Relaxed crystal structures

Ba2La2NiAs4 (P-6m2), relaxed in r2SCAN:
{"group": "P-6m2", "cell": {"a": 4.367, "c": 16.251}, "sites": [["Ba", "2g", 0, 0, 0.363], ["La", "2h", "1/3", "2/3", 0.1321], ["Ni", "1e", "2/3", "1/3", 0], ["As", "1a", 0, 0, 0], ["As", "1d", "1/3", "2/3", 0.5], ["As", "2i", "2/3", "1/3", 0.2301]]}

Ba2La2NiAs4 (P63/mmc), relaxed in r2SCAN:
{"group": "P6_3/mmc", "cell": {"a": 4.332, "c": 32.531}, "sites": [["As", "2a", 0, 0, 0], ["La", "4f", "1/3", "2/3", 0.0569], ["As", "4f", "2/3", "1/3", 0.1104], ["Ba", "4e", 0, 0, 0.1744], ["As", "2c", "1/3", "2/3", 0.25], ["Ni", "2d", "2/3", "1/3", 0.25]]}

Ba2La2NiAs4 (Fd-3m), relaxed in r2SCAN:
{"group": "Fd-3m", "origin": 2, "cell": {"a": 13.096}, "sites": [["Ba", "16c", 0, 0, 0], ["La", "16d", 0.5, 0.5, 0.5], ["Ni", "8b", 0.375, 0.375, 0.375], ["As", "32e", 0.2645, 0.2645, 0.2645]]}

Ba2La2NiAs4 (Ibam), relaxed in r2SCAN:
{"group": "Ibam", "cell": {"a": 6.435, "b": 26.606, "c": 6.234}, "sites": [["Ni", "4a", 0, 0, 0.25], ["As", "8j", 0.8157, 0.0523, 0], ["Ba", "8j", 0.3099, 0.0723, 0], ["La", "8j", 0.7611, 0.1927, 0], ["As", "8j", 0.2594, 0.1949, 0]]}

Ba2La2NiAs4 (Pm), relaxed in r2SCAN:
{"group": "Pm", "cell": {"a": 7.708, "b": 4.314, "c": 16.581, "beta": 99.92}, "sites": [["La", "1a", 0, 0, 0], ["La", "1b", 0.5003, 0.5, -0.0008], ["Ni", "1a", 0.3694, 0, 0.1249], ["As", "1a", 0.6717, 0, 0.127], ["As", "1b", 0.231, 0.5, 0.121], ["Ba", "1a", 0.0603, 0, 0.2523], ["Ba", "1b", 0.5818, 0.5, 0.2747], ["Ni", "1b", 0.2808, 0.5, 0.4036], ["As", "1b", 0.9844, 0.5, 0.3981], ["As", "1a", 0.3983, 0, 0.4047], ["Ba", "1a", 0.1542, 0, 0.554], ["Ba", "1b", 0.658, 0.5, 0.5516], ["As", "1a", 0.8684, 0, 0.6763], ["As", "1b", 0.3768, 0.5, 0.6787], ["La", "1a", 0.5799, 0, 0.7795], ["La", "1b", 0.0804, 0.5, 0.7789], ["As", "1a", 0.2857, 0, 0.8951], ["As", "1b", 0.7964, 0.5, 0.8986]]}

Ba2La2NiAs4 (P21/m), relaxed in r2SCAN:
{"group": "P2_1/m", "cell": {"a": 7.81, "b": 4.297, "c": 16.292, "beta": 98.45}, "sites": [["Ba", "2e", 0.2599, 0.25, 0.0093], ["Ni", "2e", 0.9505, 0.25, 0.1399], ["As", "2e", 0.66, 0.25, 0.142], ["As", "2e", 0.0756, 0.75, 0.1391], ["La", "2e", 0.8366, 0.75, 0.2808], ["Ba", "2e", 0.344, 0.25, 0.2691], ["As", "2e", 0.0352, 0.25, 0.3873], ["As", "2e", 0.5575, 0.75, 0.392], ["La", "2e", 0.7496, 0.25, 0.5032]]}

Ba2La2NiAs4 (P21/m), relaxed in r2SCAN:
{"group": "P2_1/m", "cell": {"a": 7.716, "b": 4.297, "c": 64.985, "beta": 91.9}, "sites": [["Ba", "2e", 0.2558, 0.25, -0.0023], ["Ni", "2e", 0.1041, 0.75, 0.0349], ["As", "2e", 0.3982, 0.75, 0.035], ["As", "2e", 0.9744, 0.25, 0.0349], ["Ba", "2e", 0.2764, 0.25, 0.0722], ["Ba", "2e", 0.7622, 0.75, 0.0675], ["Ni", "2e", 0.9345, 0.25, 0.1049], ["As", "2e", 0.6404, 0.25, 0.1048], ["As", "2e", 0.0641, 0.75, 0.1049], ["Ba", "2e", 0.2945, 0.25, 0.1375], ["Ba", "2e", 0.7828, 0.75, 0.1421], ["Ni", "2e", 0.1428, 0.75, 0.1748], ["As", "2e", 0.4374, 0.75, 0.1747], ["As", "2e", 0.0129, 0.25, 0.1748], ["Ba", "2e", 0.3161, 0.25, 0.2118], ["Ba", "2e", 0.8003, 0.75, 0.2073], ["Ni", "2e", 0.9783, 0.25, 0.2444], ["As", "2e", 0.6846, 0.25, 0.2452], ["As", "2e", 0.1024, 0.75, 0.2442], ["La", "2e", 0.83, 0.75, 0.2795], ["Ba", "2e", 0.3392, 0.25, 0.2765], ["As", "2e", 0.0048, 0.25, 0.3064], ["As", "2e", 0.5209, 0.75, 0.3072], ["La", "2e", 0.6891, 0.25, 0.3345], ["La", "2e", 0.1902, 0.75, 0.3337], ["As", "2e", 0.3644, 0.25, 0.3618], ["As", "2e", 0.8684, 0.75, 0.3622], ["La", "2e", 0.0435, 0.25, 0.3894], ["La", "2e", 0.5429, 0.75, 0.3894], ["As", "2e", 0.7193, 0.25, 0.4171], ["As", "2e", 0.2203, 0.75, 0.4172], ["La", "2e", 0.3967, 0.25, 0.4447], ["La", "2e", 0.8965, 0.75, 0.4447], ["As", "2e", 0.0731, 0.25, 0.4724], ["As", "2e", 0.5735, 0.75, 0.4724], ["La", "2e", 0.7501, 0.25, 0.5]]}

Ba2La2NiAs4 (P21/c), relaxed in r2SCAN:
{"group": "P2_1/a", "cell": {"a": 7.45, "b": 9.02, "c": 16.34, "beta": 99.24}, "sites": [["Ba", "4e", 0.7631, 0.1299, -0.0103], ["Ni", "4e", 0.4719, 0.1368, 0.1405], ["As", "4e", 0.1576, 0.157, 0.1421], ["As", "4e", 0.6343, 0.9208, 0.1379], ["La", "4e", 0.8505, 0.1246, 0.2808], ["Ba", "4e", 0.3377, 0.8662, 0.2692], ["As", "4e", 0.5552, 0.1314, 0.3882], ["As", "4e", 0.0407, 0.8863, 0.3911], ["La", "4e", 0.2559, 0.1252, 0.5007]]}

Ba2La2NiAs4 (P2/m), relaxed in r2SCAN:
{"group": "P2/m", "cell": {"a": 7.381, "b": 4.393, "c": 32.719, "beta": 89.82}, "sites": [["As", "1a", 0, 0, 0], ["As", "1e", 0.5, 0.5, 0], ["La", "2m", 0.335, 0, 0.0553], ["La", "2n", 0.835, 0.5, 0.0553], ["As", "2m", 0.6701, 0, 0.1105], ["As", "2n", 0.1698, 0.5, 0.1108], ["La", "2m", 0.0045, 0, 0.1659], ["La", "2n", 0.5057, 0.5, 0.1661], ["As", "2m", 0.3397, 0, 0.2252], ["As", "2n", 0.84, 0.5, 0.2269], ["Ni", "2m", 0.6745, 0, 0.2252], ["Ni", "2n", 0.1731, 0.5, 0.2261], ["Ba", "2m", 0.003, 0, 0.2939], ["Ba", "2n", 0.4997, 0.5, 0.2968], ["As", "2m", 0.3351, 0, 0.3665], ["As", "2m", 0.6683, 0, 0.3663], ["Ba", "2m", 0.0005, 0, 0.4346], ["Ba", "2n", 0.5012, 0.5, 0.4308], ["As", "2n", 0.1668, 0.5, 0.4999]]}

Ba2La2NiAs4 (P2/m), relaxed in r2SCAN:
{"group": "P2/m", "cell": {"a": 7.35, "b": 4.427, "c": 65.374, "beta": 92.09}, "sites": [["As", "1a", 0, 0, 0], ["As", "1e", 0.5, 0.5, 0], ["La", "2m", 0.3458, 0, 0.0276], ["La", "2n", 0.8458, 0.5, 0.0276], ["As", "2m", 0.6913, 0, 0.0553], ["As", "2n", 0.1913, 0.5, 0.0554], ["La", "2m", 0.0377, 0, 0.0829], ["La", "2n", 0.538, 0.5, 0.0829], ["As", "2m", 0.385, 0, 0.1132], ["As", "2n", 0.8852, 0.5, 0.1133], ["Ni", "2m", 0.7233, 0, 0.1134], ["Ni", "2n", 0.2232, 0.5, 0.1133], ["La", "2m", 0.0582, 0, 0.1438], ["La", "2n", 0.5577, 0.5, 0.1438], ["As", "2m", 0.7289, 0, 0.171], ["As", "2n", 0.2294, 0.5, 0.1712], ["La", "2m", 0.4022, 0, 0.1991], ["La", "2n", 0.9007, 0.5, 0.1992], ["As", "2m", 0.0746, 0, 0.2284], ["As", "2n", 0.5748, 0.5, 0.2293], ["Ni", "2m", 0.7389, 0, 0.2283], ["Ni", "2n", 0.2405, 0.5, 0.2288], ["Ba", "2m", 0.4228, 0, 0.2629], ["Ba", "2n", 0.9266, 0.5, 0.2645], ["As", "2m", 0.7671, 0, 0.2989], ["As", "2m", 0.1027, 0, 0.299], ["Ba", "2m", 0.4462, 0, 0.3333], ["Ba", "2n", 0.9449, 0.5, 0.3308], ["As", "2n", 0.2882, 0.5, 0.3659], ["As", "2n", 0.6248, 0.5, 0.3659], ["Ba", "2m", 0.4668, 0, 0.3979], ["Ba", "2n", 0.9678, 0.5, 0.4007], ["As", "2m", 0.8095, 0, 0.433], ["As", "2m", 0.1469, 0, 0.433], ["Ba", "2m", 0.4895, 0, 0.4679], ["Ba", "2n", 0.9886, 0.5, 0.465], ["As", "2n", 0.3312, 0.5, 0.5]]}

Ba2La2NiAs4 (Pmmn), relaxed in r2SCAN:
{"group": "Pmmn", "origin": 2, "cell": {"a": 4.306, "b": 16.014, "c": 7.926}, "sites": [["Ni", "2a", 0.25, 0.25, 0.7618], ["As", "2a", 0.25, 0.25, 0.0526], ["As", "2b", 0.75, 0.25, 0.6424], ["La", "4e", 0.75, 0.1107, 0.9272], ["Ba", "4e", 0.25, 0.1177, 0.4164], ["As", "4e", 0.25, 0.0036, 0.7678]]}

Ba2La2NiAs4 (P21/c), relaxed in r2SCAN:
{"group": "P2_1/a", "cell": {"a": 7.482, "b": 8.653, "c": 32.739, "beta": 89.96}, "sites": [["As", "4e", 0.0975, 0.8863, 0], ["Ba", "4e", 0.2497, 0.1373, 0.0671], ["Ba", "4e", 0.7507, 0.8621, 0.0672], ["As", "4e", 0.0957, 0.3848, 0.1335], ["As", "4e", 0.904, 0.6148, 0.1338], ["Ba", "4e", 0.2616, 0.1347, 0.2029], ["Ba", "4e", 0.7451, 0.8688, 0.2025], ["As", "4e", 0.5853, 0.1246, 0.2748], ["As", "4e", 0.0844, 0.8774, 0.2728], ["Ni", "4e", 0.9188, 0.125, 0.2735], ["Ni", "4e", 0.419, 0.8744, 0.2742], ["La", "4e", 0.2514, 0.125, 0.3342], ["La", "4e", 0.7503, 0.8742, 0.3338], ["As", "4e", 0.9172, 0.1244, 0.3893], ["As", "4e", 0.4173, 0.8747, 0.3894], ["La", "4e", 0.5836, 0.125, 0.4447], ["La", "4e", 0.0836, 0.875, 0.4447], ["As", "4e", 0.2501, 0.125, 0.5]]}

Ba2La2NiAs4 (P21/c), relaxed in r2SCAN:
{"group": "P2_1/c", "cell": {"a": 39.721, "b": 4.327, "c": 12.523, "beta": 96.19}, "sites": [["Ba", "4e", 0.0333, 0.0003, 0.3678], ["Ba", "4e", 0.0931, 0.5157, 0.1164], ["Ba", "4e", 0.1866, 0.2075, 0.5156], ["Ba", "4e", 0.2463, 0.7415, 0.2877], ["La", "4e", 0.3036, 0.2366, 0.5575], ["La", "4e", 0.3603, 0.7476, 0.327], ["La", "4e", 0.4159, 0.2461, 0.5961], ["La", "4e", 0.4722, 0.7504, 0.3654], ["Ni", "4e", 0.1183, 0.51, 0.8463], ["Ni", "4e", 0.1507, 0.0079, 0.7959], ["As", "4e", 0.0244, 0.0015, 0.0743], ["As", "4e", 0.1043, 0.0094, 0.8967], ["As", "4e", 0.1608, 0.5101, 0.7367], ["As", "4e", 0.2466, 0.7121, 0.5379], ["As", "4e", 0.3064, 0.2454, 0.3086], ["As", "4e", 0.3601, 0.7412, 0.577], ["As", "4e", 0.4169, 0.2493, 0.3465], ["As", "4e", 0.4719, 0.748, 0.6154]]}
